Relaxed structures from a DFT study of atomic Cl adsorbed on amorphous Si3N4 with 4.3 F and 4.3 NH per nm²

They can include metastable forms and reference structures, such as a clean host or a free molecule. Learned potentials proposed many of the starting structures, and made any amorphous part.

A slab (ClF5H18N41Si31, net moment 1 μB), relaxed in r2SCAN+rVV10 with the first 39 atoms held:
96
Lattice="10.7284 0 0 0.5929 10.8538 0 0 0 26" pbc="T T F"
H 2.188 4.547 5
H 5.754 2.33 5.18
H 10.494 4.261 5.169
H 3.997 7.335 5.398
H 6.981 8.052 5.417
H 3.483 2.948 5.589
H 6.258 10.457 5.727
H 5.228 4.859 5.786
Si 1.007 4.577 5.898
H 1.956 8.568 6.009
H 10.335 1.802 6.179
N 3.734 6.919 6.282
Si 5.192 1.868 6.478
N 3.711 2.662 6.536
N 8.811 6.255 6.483
H 2.967 10.382 6.474
N 5.474 0.144 6.553
H 8.732 0.884 6.606
H 11.187 8.916 6.608
N 0.959 6.191 6.706
Si 7.428 7.49 6.714
N 8.138 0.096 6.828
Si 4.791 5.75 6.882
Si 2.231 7.385 6.867
N 10.335 8.554 7.019
N 1.193 3.546 7.276
Si 10.277 6.88 7.401
N 3.258 10.443 7.433
Si 10.619 2.415 7.501
N 6.178 6.616 7.522
Si 6.697 0.455 7.707
N 6.376 2.136 7.84
Si 2.889 3.427 7.774
Si 9.291 9.658 7.783
Si 8.696 4.95 7.914
N 7.897 8.588 7.904
N 9.094 3.269 7.985
N 3.942 4.813 8.137
N 2.371 7.853 8.543
Si 2.224 0.779 8.63
N 0.493 1.083 8.58
Si 3.513 9.25 8.636
Si 7.536 2.993 8.777
N 9.8 5.945 8.783
N 7.285 4.704 8.922
N 3.065 2.24 9.013
N 5.032 8.664 9.092
Si 6.718 8.971 9.133
Si 6.471 6.204 9.21
N 7.027 10.665 9.287
N 9.584 10.416 9.409
Si 3.979 5.048 9.845
N 3.335 10.52 9.83
Si 10.522 0.129 9.951
Si 1.946 7.014 10.103
N 7.174 7.584 10.104
N 8.107 2.127 10.161
N 5.066 6.269 10.244
Si 7.718 0.402 10.28
N 2.342 5.292 10.288
Si 10.007 5.65 10.442
N 4.662 3.716 10.618
Si 3.655 2.389 10.662
N 10.556 4.02 10.748
Si 4.668 7.901 10.66
N 0.881 9.547 10.733
N 11.084 6.949 10.759
Si 9.52 2.643 11.137
N 3.007 7.929 11.152
N 10.529 1.253 11.295
Si 1.456 4.184 11.335
Si 4.219 10.588 11.325
N 4.559 1.139 11.404
H 5.221 3.918 11.436
N 8.64 5.794 11.473
N 2.204 2.642 11.595
Si 7.895 7.31 11.617
Si 10.612 8.396 11.577
N 5.216 9.204 11.671
N 7.275 0.302 11.928
N 8.968 8.593 11.859
Si 2.078 9.234 11.943
H 8.568 5.111 12.216
Si 1.273 1.329 12.267
H 8.107 10.284 12.396
N 2.835 10.718 12.388
Si 5.913 1.157 12.473
F 8.925 3.023 12.564
F 6.219 2.691 12.745
H 5.397 9.05 12.657
F 1.371 4.885 12.766
F 6.858 7.224 12.826
N 0.898 8.566 12.975
F 0.804 1.751 13.714
H 1.007 7.882 13.707
Cl 5.386 0.359 14.279
